Relaxed structures from a DFT study of CO2 adsorbed on Mo(110) precovered with 10.7 O per nm²

They can include metastable forms and reference structures, such as a clean host or a free molecule. Learned potentials proposed many of the starting structures, and made any amorphous part.

A slab (CMo64O14), relaxed in rev-vdW-DF2 with the first 32 atoms held:
79
Lattice="10.9074 0 0 -3.6358 10.2836 0 0 0 25" pbc="T T F"
Mo 0 0 6
Mo 2.727 0 6
Mo 5.454 0 6
Mo 8.181 0 6
Mo -0.909 2.571 6
Mo 1.818 2.571 6
Mo 4.545 2.571 6
Mo 7.272 2.571 6
Mo -1.818 5.142 6
Mo 0.909 5.142 6
Mo 3.636 5.142 6
Mo 6.363 5.142 6
Mo -2.727 7.713 6
Mo 0 7.713 6
Mo 2.727 7.713 6
Mo 5.454 7.713 6
Mo 0.909 1.285 8.226
Mo 3.636 1.285 8.226
Mo 6.363 1.285 8.226
Mo 9.089 1.285 8.226
Mo 0 3.856 8.226
Mo 2.727 3.856 8.226
Mo 5.454 3.856 8.226
Mo 8.181 3.856 8.226
Mo -0.909 6.427 8.226
Mo 1.818 6.427 8.226
Mo 4.545 6.427 8.226
Mo 7.272 6.427 8.226
Mo -1.818 8.998 8.226
Mo 0.909 8.998 8.226
Mo 3.636 8.998 8.226
Mo 6.363 8.998 8.226
Mo 0.056 0.02 10.442
Mo 1.888 2.584 10.438
Mo -0.03 7.689 10.418
Mo -0.855 2.58 10.459
Mo 4.621 2.553 10.483
Mo 7.344 2.553 10.455
Mo 0.911 5.134 10.46
Mo 3.645 5.142 10.45
Mo 9.084 5.143 10.451
Mo 6.368 5.157 10.494
Mo 2.724 7.688 10.456
Mo 5.42 7.707 10.463
Mo 8.134 7.738 10.53
Mo 1.862 10.249 10.466
Mo 4.59 10.241 10.481
Mo -0.871 10.259 10.516
Mo 1.744 6.292 12.641
Mo 0.802 8.754 12.629
Mo 6.732 1.23 12.674
Mo 9.443 1.302 12.659
Mo 1.253 1.403 12.654
Mo 5.553 3.724 12.652
Mo 0.082 3.826 12.708
Mo 2.856 3.792 12.696
Mo 8.243 3.835 12.746
Mo -1.013 6.379 12.679
Mo 7.209 6.366 12.665
Mo 6.129 8.912 12.724
Mo 3.983 1.191 12.753
Mo 4.451 6.378 12.8
Mo 3.346 8.875 12.76
Mo -2.132 9.098 12.933
O 0.028 0.003 13.703
O 8.15 0.076 13.689
O 1.78 10.243 13.727
O -0.693 8.07 13.806
O 2.514 0.401 13.862
O 4.188 2.858 13.886
O 6.865 2.858 13.898
O 9.612 2.895 13.902
O 1.437 2.952 13.916
O 3.038 5.385 13.894
O 0.36 5.514 13.866
O 8.504 5.496 13.909
C 5.438 7.673 14.248
O 5.929 6.445 14.483
O 4.101 7.744 14.483

A slab (CMo64O14), relaxed in rev-vdW-DF2 with the first 32 atoms held:
79
Lattice="10.9074 0 0 -3.6358 10.2836 0 0 0 25" pbc="T T F"
Mo 0 0 6
Mo 2.727 0 6
Mo 5.454 0 6
Mo 8.181 0 6
Mo -0.909 2.571 6
Mo 1.818 2.571 6
Mo 4.545 2.571 6
Mo 7.272 2.571 6
Mo -1.818 5.142 6
Mo 0.909 5.142 6
Mo 3.636 5.142 6
Mo 6.363 5.142 6
Mo -2.727 7.713 6
Mo 0 7.713 6
Mo 2.727 7.713 6
Mo 5.454 7.713 6
Mo 0.909 1.285 8.226
Mo 3.636 1.285 8.226
Mo 6.363 1.285 8.226
Mo 9.089 1.285 8.226
Mo 0 3.856 8.226
Mo 2.727 3.856 8.226
Mo 5.454 3.856 8.226
Mo 8.181 3.856 8.226
Mo -0.909 6.427 8.226
Mo 1.818 6.427 8.226
Mo 4.545 6.427 8.226
Mo 7.272 6.427 8.226
Mo -1.818 8.998 8.226
Mo 0.909 8.998 8.226
Mo 3.636 8.998 8.226
Mo 6.363 8.998 8.226
Mo 1.844 2.522 10.434
Mo -0.912 10.282 10.429
Mo 5.458 0.007 10.459
Mo -0.864 2.543 10.486
Mo 4.529 2.574 10.47
Mo 7.267 2.564 10.485
Mo -1.761 5.117 10.496
Mo 0.972 5.109 10.467
Mo 3.672 5.132 10.475
Mo 6.384 5.139 10.471
Mo -2.706 7.694 10.478
Mo 0.021 7.708 10.485
Mo 2.746 7.701 10.489
Mo 5.457 7.717 10.468
Mo 4.556 10.269 10.464
Mo 7.257 10.267 10.459
Mo 3.568 1.272 12.649
Mo 6.34 1.268 12.59
Mo 8.329 3.851 12.65
Mo -1.819 8.899 12.643
Mo 0.891 0.996 12.694
Mo 9.057 1.258 12.744
Mo 0.244 3.735 12.656
Mo 2.885 4.011 12.716
Mo 1.914 6.416 12.677
Mo 7.393 6.397 12.72
Mo 4.705 6.456 12.713
Mo 6.367 8.906 12.719
Mo 0.85 8.986 12.666
Mo 5.672 3.9 12.811
Mo -0.72 6.283 12.754
Mo 3.598 9.019 12.759
O 1.937 2.485 13.662
O 4.968 2.28 13.78
O 9.681 2.929 13.814
O -0.486 7.978 13.849
O 10.392 0.281 13.915
O 7.587 0.424 13.899
O 8.743 5.423 13.889
O 3.238 5.538 13.916
O 6.001 5.482 13.948
O 7.747 8.031 13.895
O 2.156 8.053 13.861
O 4.93 8.082 13.94
O 7.212 3.375 15.748
C 7.507 4.338 16.351
O 7.797 5.287 16.962

A slab (CMo64O14), relaxed in rev-vdW-DF2 with the first 32 atoms held:
79
Lattice="10.9074 0 0 -3.6358 10.2836 0 0 0 25" pbc="T T F"
Mo 0 0 6
Mo 2.727 0 6
Mo 5.454 0 6
Mo 8.181 0 6
Mo -0.909 2.571 6
Mo 1.818 2.571 6
Mo 4.545 2.571 6
Mo 7.272 2.571 6
Mo -1.818 5.142 6
Mo 0.909 5.142 6
Mo 3.636 5.142 6
Mo 6.363 5.142 6
Mo -2.727 7.713 6
Mo 0 7.713 6
Mo 2.727 7.713 6
Mo 5.454 7.713 6
Mo 0.909 1.285 8.226
Mo 3.636 1.285 8.226
Mo 6.363 1.285 8.226
Mo 9.089 1.285 8.226
Mo 0 3.856 8.226
Mo 2.727 3.856 8.226
Mo 5.454 3.856 8.226
Mo 8.181 3.856 8.226
Mo -0.909 6.427 8.226
Mo 1.818 6.427 8.226
Mo 4.545 6.427 8.226
Mo 7.272 6.427 8.226
Mo -1.818 8.998 8.226
Mo 0.909 8.998 8.226
Mo 3.636 8.998 8.226
Mo 6.363 8.998 8.226
Mo 1.766 2.557 10.387
Mo 0.951 5.134 10.412
Mo 0.085 7.715 10.414
Mo 2.741 0.009 10.472
Mo 4.508 2.573 10.473
Mo 7.236 2.578 10.539
Mo 9.952 2.577 10.475
Mo -1.773 5.118 10.474
Mo 3.659 5.134 10.536
Mo 6.407 5.11 10.506
Mo -2.636 7.724 10.453
Mo 2.803 7.694 10.485
Mo 5.529 7.698 10.476
Mo -3.618 10.275 10.475
Mo 1.833 10.271 10.462
Mo 4.553 10.276 10.456
Mo 0.862 1.213 12.649
Mo 2.329 3.776 12.582
Mo -0.507 6.416 12.573
Mo 7.648 6.448 12.638
Mo 9.062 1.145 12.687
Mo 3.538 1.237 12.671
Mo 6.296 1.193 12.729
Mo 4.923 6.433 12.73
Mo -1.608 8.9 12.733
Mo 6.534 8.919 12.726
Mo 1.036 8.973 12.651
Mo 3.83 8.988 12.714
Mo -0.387 3.711 12.775
Mo 5.177 3.677 12.84
Mo 2.107 6.593 12.786
Mo 7.808 3.827 12.966
O 0.909 5.071 13.564
O -1.829 5.295 13.686
O 6.364 5.257 13.739
O 2.191 0.276 13.853
O 4.835 0.297 13.862
O 7.655 0.309 13.924
O 10.443 0.303 13.872
O 9.223 2.748 13.919
O 7.943 8.006 13.914
O 5.171 8.069 13.927
O 2.364 8.197 13.925
O 6.519 2.724 13.999
C 3.565 4.634 14.075
O 3.472 5.952 14.306
O 4.285 3.872 14.801

A slab (CMo64O14), relaxed in rev-vdW-DF2 with the first 32 atoms held:
79
Lattice="10.9074 0 0 -3.6358 10.2836 0 0 0 25" pbc="T T F"
Mo 0 0 6
Mo 2.727 0 6
Mo 5.454 0 6
Mo 8.181 0 6
Mo -0.909 2.571 6
Mo 1.818 2.571 6
Mo 4.545 2.571 6
Mo 7.272 2.571 6
Mo -1.818 5.142 6
Mo 0.909 5.142 6
Mo 3.636 5.142 6
Mo 6.363 5.142 6
Mo -2.727 7.713 6
Mo 0 7.713 6
Mo 2.727 7.713 6
Mo 5.454 7.713 6
Mo 0.909 1.285 8.226
Mo 3.636 1.285 8.226
Mo 6.363 1.285 8.226
Mo 9.089 1.285 8.226
Mo 0 3.856 8.226
Mo 2.727 3.856 8.226
Mo 5.454 3.856 8.226
Mo 8.181 3.856 8.226
Mo -0.909 6.427 8.226
Mo 1.818 6.427 8.226
Mo 4.545 6.427 8.226
Mo 7.272 6.427 8.226
Mo -1.818 8.998 8.226
Mo 0.909 8.998 8.226
Mo 3.636 8.998 8.226
Mo 6.363 8.998 8.226
Mo 2.724 0.001 10.43
Mo 1.843 2.523 10.436
Mo 5.459 0.006 10.455
Mo -0.863 2.543 10.486
Mo 4.529 2.574 10.472
Mo 7.269 2.565 10.481
Mo -1.763 5.117 10.498
Mo 0.972 5.11 10.467
Mo 3.67 5.132 10.476
Mo 6.383 5.139 10.472
Mo -2.706 7.694 10.479
Mo 0.02 7.709 10.485
Mo 2.746 7.701 10.49
Mo 5.457 7.716 10.469
Mo 4.558 10.267 10.461
Mo 7.258 10.267 10.46
Mo 6.347 1.267 12.574
Mo -1.819 8.903 12.643
Mo 0.895 1 12.7
Mo 3.58 1.276 12.652
Mo 9.06 1.254 12.739
Mo 0.237 3.738 12.656
Mo 8.323 3.85 12.653
Mo 2.878 4.011 12.719
Mo 1.912 6.419 12.677
Mo 7.387 6.393 12.725
Mo 4.703 6.454 12.714
Mo 6.365 8.906 12.719
Mo 0.851 8.989 12.667
Mo 5.667 3.892 12.81
Mo -0.724 6.283 12.756
Mo 3.598 9.021 12.761
O 1.956 2.472 13.668
O 4.986 2.27 13.796
O 9.678 2.926 13.812
O -0.486 7.98 13.847
O 10.394 0.281 13.915
O 7.586 0.429 13.906
O 8.742 5.42 13.885
O 3.235 5.537 13.915
O 5.999 5.469 13.945
O 7.748 8.031 13.892
O 2.156 8.055 13.862
O 4.929 8.081 13.941
O 7.207 2.877 15.92
C 6.587 1.96 16.304
O 5.962 1.053 16.691

A slab (CMo64O14), relaxed in rev-vdW-DF2 with the first 32 atoms held:
79
Lattice="10.9074 0 0 -3.6358 10.2836 0 0 0 25" pbc="T T F"
Mo 0 0 6
Mo 2.727 0 6
Mo 5.454 0 6
Mo 8.181 0 6
Mo -0.909 2.571 6
Mo 1.818 2.571 6
Mo 4.545 2.571 6
Mo 7.272 2.571 6
Mo -1.818 5.142 6
Mo 0.909 5.142 6
Mo 3.636 5.142 6
Mo 6.363 5.142 6
Mo -2.727 7.713 6
Mo 0 7.713 6
Mo 2.727 7.713 6
Mo 5.454 7.713 6
Mo 0.909 1.285 8.226
Mo 3.636 1.285 8.226
Mo 6.363 1.285 8.226
Mo 9.089 1.285 8.226
Mo 0 3.856 8.226
Mo 2.727 3.856 8.226
Mo 5.454 3.856 8.226
Mo 8.181 3.856 8.226
Mo -0.909 6.427 8.226
Mo 1.818 6.427 8.226
Mo 4.545 6.427 8.226
Mo 7.272 6.427 8.226
Mo -1.818 8.998 8.226
Mo 0.909 8.998 8.226
Mo 3.636 8.998 8.226
Mo 6.363 8.998 8.226
Mo 0.042 0.01 10.402
Mo -0.836 2.571 10.431
Mo 1.897 2.564 10.436
Mo 4.625 2.586 10.449
Mo 7.359 2.572 10.435
Mo -1.809 5.136 10.438
Mo 0.906 5.13 10.467
Mo 3.634 5.144 10.464
Mo 6.375 5.152 10.48
Mo -0.033 7.722 10.517
Mo 2.699 7.716 10.533
Mo 5.39 7.697 10.459
Mo 8.128 7.719 10.5
Mo -0.864 10.264 10.489
Mo 1.867 10.256 10.503
Mo 4.599 10.27 10.453
Mo 6.75 1.246 12.636
Mo 9.46 1.253 12.604
Mo 1.232 1.355 12.635
Mo 0.112 3.811 12.643
Mo 7.208 6.322 12.635
Mo 4.021 1.338 12.663
Mo 2.863 3.82 12.698
Mo 5.6 3.762 12.653
Mo 8.319 3.775 12.714
Mo -1.016 6.335 12.683
Mo 1.756 6.303 12.691
Mo 6.063 8.87 12.688
Mo 4.489 6.359 12.825
Mo -2.257 8.986 12.803
Mo 3.165 8.896 12.952
Mo 0.451 9.003 12.973
O 8.149 0.022 13.634
O 10.88 0.037 13.657
O 2.701 0.137 13.698
O 5.387 0.137 13.786
O 1.443 2.919 13.879
O 4.233 2.943 13.892
O 6.949 2.882 13.881
O 0.301 5.404 13.862
O 3.069 5.384 13.92
O 8.5 5.398 13.873
O -0.989 7.937 13.925
O 1.755 7.891 13.943
C 5.497 7.641 14.244
O 5.989 6.404 14.467
O 4.187 7.724 14.541

A slab (CMo64O14), relaxed in rev-vdW-DF2 with the first 32 atoms held:
79
Lattice="10.9074 0 0 -3.6358 10.2836 0 0 0 25" pbc="T T F"
Mo 0 0 6
Mo 2.727 0 6
Mo 5.454 0 6
Mo 8.181 0 6
Mo -0.909 2.571 6
Mo 1.818 2.571 6
Mo 4.545 2.571 6
Mo 7.272 2.571 6
Mo -1.818 5.142 6
Mo 0.909 5.142 6
Mo 3.636 5.142 6
Mo 6.363 5.142 6
Mo -2.727 7.713 6
Mo 0 7.713 6
Mo 2.727 7.713 6
Mo 5.454 7.713 6
Mo 0.909 1.285 8.226
Mo 3.636 1.285 8.226
Mo 6.363 1.285 8.226
Mo 9.089 1.285 8.226
Mo 0 3.856 8.226
Mo 2.727 3.856 8.226
Mo 5.454 3.856 8.226
Mo 8.181 3.856 8.226
Mo -0.909 6.427 8.226
Mo 1.818 6.427 8.226
Mo 4.545 6.427 8.226
Mo 7.272 6.427 8.226
Mo -1.818 8.998 8.226
Mo 0.909 8.998 8.226
Mo 3.636 8.998 8.226
Mo 6.363 8.998 8.226
Mo 0.012 0.005 10.44
Mo 1.823 2.587 10.45
Mo 5.431 7.722 10.441
Mo 2.707 0.025 10.491
Mo 5.429 0.015 10.473
Mo 8.183 0.014 10.482
Mo 4.547 2.574 10.478
Mo 7.241 2.587 10.457
Mo 9.988 2.576 10.463
Mo 6.336 5.148 10.469
Mo 0.886 5.16 10.482
Mo 3.633 5.151 10.459
Mo 9.043 5.172 10.488
Mo 2.703 7.734 10.465
Mo 8.134 7.739 10.477
Mo -0.057 7.753 10.487
Mo 9.065 1.343 12.577
Mo -0.047 3.953 12.646
Mo 1.656 6.444 12.638
Mo 3.559 8.971 12.631
Mo 6.363 1.291 12.738
Mo 3.575 1.355 12.714
Mo 0.875 1.469 12.731
Mo 2.687 3.931 12.706
Mo 5.385 3.881 12.724
Mo 8.163 3.872 12.736
Mo 4.433 6.436 12.695
Mo -1.075 6.528 12.733
Mo 7.074 6.464 12.697
Mo 6.234 9.03 12.735
Mo -1.9 9.09 12.743
Mo 0.851 9.031 12.76
O 10.509 0.387 13.791
O 5.031 2.236 13.892
O 7.836 2.191 13.892
O 2.233 2.313 13.909
O -1.341 4.834 13.876
O 1.334 4.848 13.861
O 6.808 4.85 13.878
O 4.069 4.859 13.909
O 0.417 7.382 13.88
O -2.453 7.476 13.858
O 2.311 9.911 13.876
O -0.527 9.989 13.898
O 3.875 7.641 14.435
C 5.079 8.191 14.386
O 5.9 8.434 15.259

A slab (Mo64O12), relaxed in rev-vdW-DF2 with the first 32 atoms held:
76
Lattice="10.9074 0 0 -3.6358 10.2836 0 0 0 25" pbc="T T F"
Mo 0 0 6
Mo 2.727 0 6
Mo 5.454 0 6
Mo 8.181 0 6
Mo -0.909 2.571 6
Mo 1.818 2.571 6
Mo 4.545 2.571 6
Mo 7.272 2.571 6
Mo -1.818 5.142 6
Mo 0.909 5.142 6
Mo 3.636 5.142 6
Mo 6.363 5.142 6
Mo -2.727 7.713 6
Mo 0 7.713 6
Mo 2.727 7.713 6
Mo 5.454 7.713 6
Mo 0.909 1.285 8.226
Mo 3.636 1.285 8.226
Mo 6.363 1.285 8.226
Mo 9.089 1.285 8.226
Mo 0 3.856 8.226
Mo 2.727 3.856 8.226
Mo 5.454 3.856 8.226
Mo 8.181 3.856 8.226
Mo -0.909 6.427 8.226
Mo 1.818 6.427 8.226
Mo 4.545 6.427 8.226
Mo 7.272 6.427 8.226
Mo -1.818 8.998 8.226
Mo 0.909 8.998 8.226
Mo 3.636 8.998 8.226
Mo 6.363 8.998 8.226
Mo 10.893 0.002 10.446
Mo 5.427 7.71 10.407
Mo 2.7 0.02 10.494
Mo 5.42 0.027 10.47
Mo 8.161 0.008 10.469
Mo 1.814 2.586 10.459
Mo 4.544 2.577 10.487
Mo 7.245 2.586 10.472
Mo 9.978 2.584 10.46
Mo 6.344 5.15 10.478
Mo 0.891 5.162 10.485
Mo 3.628 5.153 10.466
Mo 9.045 5.175 10.495
Mo 2.698 7.737 10.456
Mo 8.138 7.736 10.483
Mo -0.046 7.752 10.494
Mo 9.077 1.341 12.576
Mo 4.404 6.461 12.639
Mo 3.61 8.973 12.583
Mo 3.575 1.354 12.735
Mo 0.849 1.456 12.701
Mo 2.664 3.908 12.722
Mo 5.379 3.887 12.736
Mo 8.158 3.88 12.748
Mo -0.061 3.968 12.658
Mo 1.689 6.45 12.666
Mo 7.074 6.505 12.705
Mo -1.058 6.556 12.732
Mo 6.24 9.039 12.654
Mo 6.364 1.287 12.752
Mo 0.857 9.018 12.753
Mo -1.936 9.137 12.756
O -3.536 10.197 13.826
O 5.029 2.225 13.909
O 7.854 2.186 13.888
O 2.217 2.294 13.923
O -1.361 4.85 13.879
O 1.319 4.847 13.873
O 4.05 4.923 13.884
O 6.793 4.873 13.876
O 0.439 7.378 13.902
O -2.431 7.486 13.867
O 2.374 9.859 13.867
O -0.495 9.982 13.905
